Relaxed point defects in ZnBe4Te4Po (R3m)

Each is one defect in a periodic cell, named by the atoms that it adds and removes. Nearby atoms may have rearranged, and its site needn't be the most stable one. Unless it was free, the lattice is the bulk crystal's, which may come from another functional.

One interstitial H atom (Be28HPo7Te28Zn7, charge +1), loosely relaxed in r2SCAN+rVV10:
71
Lattice="-8.1473 -7.0558 0 2.0368 -10.5836 0 0 -2.3519 16.739" pbc="T T T"
Zn -4.02 -7.06 0.032
Zn -3.969 -14.278 0.12
Zn -2.066 -10.596 0.058
Zn -6.159 -10.503 0.059
Zn -0.007 -7.216 0.123
Zn -8.14 -7.067 0.076
Zn -2.014 -3.596 0.09
Te -6.144 -10.562 2.642
Te -2.061 -10.568 2.646
Te -4.095 -7.041 2.629
Te -6.132 -17.628 2.652
Te -4.113 -14.092 2.663
Te -0.021 -7.049 2.682
Te -2.067 -3.515 2.664
Be -6.134 -15.296 3.446
Be -4.096 -11.732 3.414
Be -0.02 -11.748 3.428
Be -6.124 -8.219 3.429
Be -2.066 -8.227 3.432
Be -4.094 -4.706 3.427
Be -0.02 -4.689 3.429
Te -6.135 -15.274 5.878
Te -4.102 -11.746 5.85
Te -0.033 -11.747 5.864
Te -6.136 -8.218 5.867
Te -2.07 -8.22 5.866
Te -4.105 -4.687 5.861
Te -0.027 -4.69 5.863
Be -4.092 -16.458 6.644
Be -6.129 -12.924 6.64
Be -2.064 -12.927 6.642
Be -4.098 -9.403 6.643
Be -0.026 -9.402 6.639
Be -2.062 -5.871 6.633
Be -0.024 -2.343 6.639
Te -4.103 -16.454 9.084
Te -6.142 -12.922 9.079
Te -2.073 -12.926 9.085
Te -4.107 -9.397 9.084
Te -0.031 -9.397 9.078
Te -2.075 -5.865 9.072
Te -0.029 -2.337 9.081
Be -6.136 -17.633 9.849
Be -0.032 -7.045 9.828
Be -2.063 -3.521 9.843
Be -4.102 -14.109 9.852
Be -6.137 -10.579 9.853
Be -2.064 -10.579 9.85
Be -4.097 -7.053 9.853
Te -6.146 -17.635 12.303
Te -4.104 -14.1 12.31
Te -0.04 -14.103 12.296
Te -6.145 -10.574 12.307
Te -2.07 -10.581 12.304
Te -4.094 -7.057 12.309
Te -0.044 -7.034 12.274
Be -6.154 -15.275 12.984
Be -2.065 -15.296 13.047
Be -6.133 -8.221 13.039
Be -4.103 -11.754 13.066
Be -0.029 -11.755 13.051
Be -2.048 -8.237 13.05
Be -0.034 -4.693 13.051
Po -6.252 -15.207 15.545
Po -2.008 -15.308 15.605
Po -4.096 -11.77 15.604
Po -0.008 -11.819 15.591
Po -6.113 -8.278 15.58
Po -1.95 -8.253 15.599
Po -0.068 -4.685 15.596
H -4.408 -15.357 15.716

One interstitial H atom (Be28HPo7Te28Zn7, charge -1), loosely relaxed in r2SCAN+rVV10:
71
Lattice="-8.1473 -7.0558 0 2.0368 -10.5836 0 0 -2.3519 16.739" pbc="T T T"
Zn -6.101 -10.535 0.01
Zn -4.11 -14.154 0.09
Te -6.135 -17.644 2.604
Te -6.125 -10.58 2.616
Te -2.054 -10.585 2.604
Te -4.091 -7.057 2.601
Te -0.021 -7.064 2.606
Te -2.053 -3.529 2.604
Te -4.08 -14.107 2.676
Be -6.124 -15.3 3.392
Be -4.081 -11.757 3.405
Be -0.015 -11.77 3.388
Be -6.123 -8.237 3.384
Be -2.054 -8.241 3.387
Be -4.076 -4.716 3.399
Be -0.012 -4.713 3.376
Te -6.139 -15.293 5.832
Te -4.097 -11.755 5.845
Te -0.02 -11.761 5.829
Te -6.129 -8.232 5.828
Te -2.066 -8.23 5.829
Te -4.088 -4.707 5.837
Te -0.015 -4.711 5.818
Be -4.09 -16.472 6.613
Be -6.126 -12.951 6.635
Be -2.049 -12.94 6.618
Be -4.09 -9.412 6.638
Be -0.027 -9.414 6.615
Be -2.047 -5.883 6.622
Be -0.011 -2.367 6.611
Te -4.095 -16.466 9.046
Te -2.054 -12.933 9.049
Te -0.032 -9.407 9.04
Te -2.057 -5.874 9.048
Te -0.004 -2.364 9.038
Te -6.137 -12.956 9.062
Te -4.1 -9.408 9.069
Be -6.13 -17.649 9.791
Be -4.084 -14.123 9.836
Be -2.053 -10.588 9.844
Be -4.084 -7.055 9.839
Be -2.038 -3.524 9.83
Be -6.115 -10.628 9.901
Be -0.031 -7.063 9.897
Te -6.233 -17.684 12.201
Te -3.97 -14.105 12.264
Te -6.112 -10.594 12.298
Te -2.086 -10.588 12.284
Te -0.007 -7.087 12.296
Te -4.026 -6.992 12.268
Te -1.966 -3.499 12.267
Be -1.906 -15.237 13.003
Be -4.136 -11.777 13.004
Be -0.058 -11.772 13.045
Be -2.018 -8.209 13.002
Be 0.061 -4.767 12.95
Be -5.305 -15.802 13.372
Be -6.173 -7.257 13.378
H -4.18 -16.513 13.881
Po 0.002 -4.721 15.543
Po -2.065 -15.321 15.581
Po -4.063 -11.767 15.564
Po -0.023 -11.77 15.574
Po -2.039 -8.216 15.559
Po -6.127 -15.274 15.674
Po -6.124 -8.266 15.658
Zn -2.046 -12.981 16.728
Zn -4.026 -9.427 16.728
Zn -0.035 -9.432 16.735
Zn -2.03 -5.868 16.731
Zn -0.039 -2.402 16.735
